Relaxed surfaces of TiSnO4 (Cmmm)

Miller indices refer to the conventional cell with roughly a = 6.7 Å, b = 6.7 Å, c = 3.1 Å. A slab's termination, or an adsorbate's site, needn't be the most stable one. Unless it was free, the lattice is the bulk crystal's, which may come from another functional.

A (010) slab (24 O, 6 Sn and 6 Ti atoms), relaxed in r2SCAN with the first 12 atoms held:
36
Lattice="6.1428 0 0 0 6.6185 0 0 0 23.8289" pbc="T T F"
O 1.537 0 6.159
O 4.609 0.001 6.16
O 0.001 2.036 7.12
O 3.072 2.035 7.121
O 0.001 4.583 7.12
O 3.073 4.584 7.121
Ti 0.003 0 7.193
Ti 3.074 0 7.194
Sn 1.537 3.31 7.424
Sn 4.608 3.309 7.424
O 1.535 0 8.609
O 4.607 0 8.609
O 1.536 3.309 9.413
O 4.608 3.309 9.413
Sn 1.535 0 10.657
Sn 4.606 0 10.657
O -0.001 1.388 10.658
O 3.071 1.388 10.657
Ti 0.001 3.309 10.66
Ti 3.072 3.309 10.66
O -0.001 5.231 10.658
O 3.071 5.23 10.657
O 1.537 3.309 11.907
O 4.608 3.309 11.907
O 1.536 0 12.703
O 4.604 0 12.703
Sn 1.541 3.309 13.896
Sn 4.612 3.309 13.896
Ti 0.014 0 14.126
Ti 3.086 0 14.123
O 0.005 2.034 14.204
O 3.076 2.034 14.205
O 0.006 4.585 14.204
O 3.077 4.585 14.205
O 1.542 0 15.156
O 4.614 0 15.156

A (010) slab with H added as an adsorbate (1 H, 24 O, 6 Sn and 6 Ti atoms, net moment 1 μB), relaxed in r2SCAN with the first 12 atoms held:
37
Lattice="6.1428 0 0 0 6.6185 0 0 0 23.8289" pbc="T T F"
O 1.537 0 6.159
O 4.609 0.001 6.16
O 0.001 2.036 7.12
O 3.072 2.035 7.121
O 0.001 4.583 7.12
O 3.073 4.584 7.121
Ti 0.003 0 7.193
Ti 3.074 0 7.194
Sn 1.537 3.31 7.424
Sn 4.608 3.309 7.424
O 1.535 0 8.609
O 4.607 0 8.609
O 1.544 3.309 9.414
O 4.604 3.308 9.413
Sn 1.532 0 10.645
Sn 4.605 6.618 10.628
O 6.139 1.355 10.732
Ti 0.001 3.309 10.683
Ti 3.079 3.309 10.688
O 6.134 5.262 10.729
O 3.075 1.349 10.763
O 3.069 5.268 10.76
O 1.538 3.308 11.956
O 4.619 3.31 11.967
O 1.454 6.615 12.816
O 4.65 6.614 12.828
Sn 1.57 3.308 13.922
Sn 4.645 3.308 13.939
Ti 0.051 0 13.983
O 0.034 2.001 14.283
O 3.107 2.011 14.275
O 0.037 4.611 14.291
O 3.107 4.608 14.272
Ti 3.289 6.612 14.255
O 1.581 6.616 15.349
O 4.634 6.614 15.324
H 1.489 0.027 16.302

A (010) slab with H added as an adsorbate (1 H, 24 O, 6 Sn and 6 Ti atoms), relaxed in r2SCAN with the first 12 atoms held:
37
Lattice="6.1428 0 0 0 6.6185 0 0 0 23.8289" pbc="T T F"
O 1.537 0 6.159
O 4.609 0.001 6.16
O 0.001 2.036 7.12
O 3.072 2.035 7.121
O 0.001 4.583 7.12
O 3.073 4.584 7.121
Ti 0.003 0 7.193
Ti 3.074 0 7.194
Sn 1.537 3.31 7.424
Sn 4.608 3.309 7.424
O 1.535 0 8.609
O 4.607 0 8.609
O 1.547 3.304 9.417
O 4.601 3.305 9.417
Sn 1.532 0 10.642
Sn 4.605 6.614 10.628
O 6.135 1.36 10.716
Ti 0.001 3.308 10.685
Ti 3.078 3.308 10.694
O 3.07 5.26 10.745
O 6.139 5.254 10.705
O 3.074 1.354 10.755
O 1.533 3.31 11.94
O 4.624 3.317 11.956
O 1.453 6.609 12.783
O 4.656 6.59 12.798
Sn 1.567 3.288 13.924
Sn 4.645 3.307 13.952
Ti 0.05 6.609 13.957
O 3.109 1.988 14.211
Ti 3.285 6.606 14.244
O 0.034 1.982 14.252
O 0.045 4.607 14.302
O 3.092 4.599 14.258
O 1.591 0.019 15.345
O 4.642 6.599 15.295
H 1.503 6.184 16.185

A (010) slab (24 O, 6 Sn and 6 Ti atoms), relaxed in r2SCAN with the first 12 atoms held:
36
Lattice="6.1428 0 0 0 6.6185 0 0 0 23.8289" pbc="T T F"
O 1.537 0 6.159
O 4.609 0.001 6.16
O 0.001 2.036 7.12
O 3.072 2.035 7.121
O 0.001 4.583 7.12
O 3.073 4.584 7.121
Ti 0.003 0 7.193
Ti 3.074 0 7.194
Sn 1.537 3.31 7.424
Sn 4.608 3.309 7.424
O 1.535 0 8.609
O 4.607 0 8.609
O 1.54 3.313 9.415
O 4.611 3.313 9.415
Sn 1.528 0.003 10.655
Sn 4.599 0.003 10.655
O 3.064 1.39 10.656
O 6.136 1.39 10.656
Ti 0.011 3.312 10.663
Ti 3.083 3.312 10.663
O 3.064 5.234 10.659
O 6.136 5.234 10.659
O 1.55 3.312 11.911
O 4.621 3.312 11.911
O 1.511 0.006 12.7
O 4.583 0.006 12.7
Sn 1.613 3.315 13.903
Sn 4.684 3.315 13.903
Ti 0.212 0.006 14.142
Ti 3.284 0.006 14.142
O 0.076 2.04 14.213
O 3.148 2.04 14.212
O 0.078 4.591 14.21
O 3.149 4.591 14.21
O 1.641 0.006 15.184
O 4.712 0.006 15.184
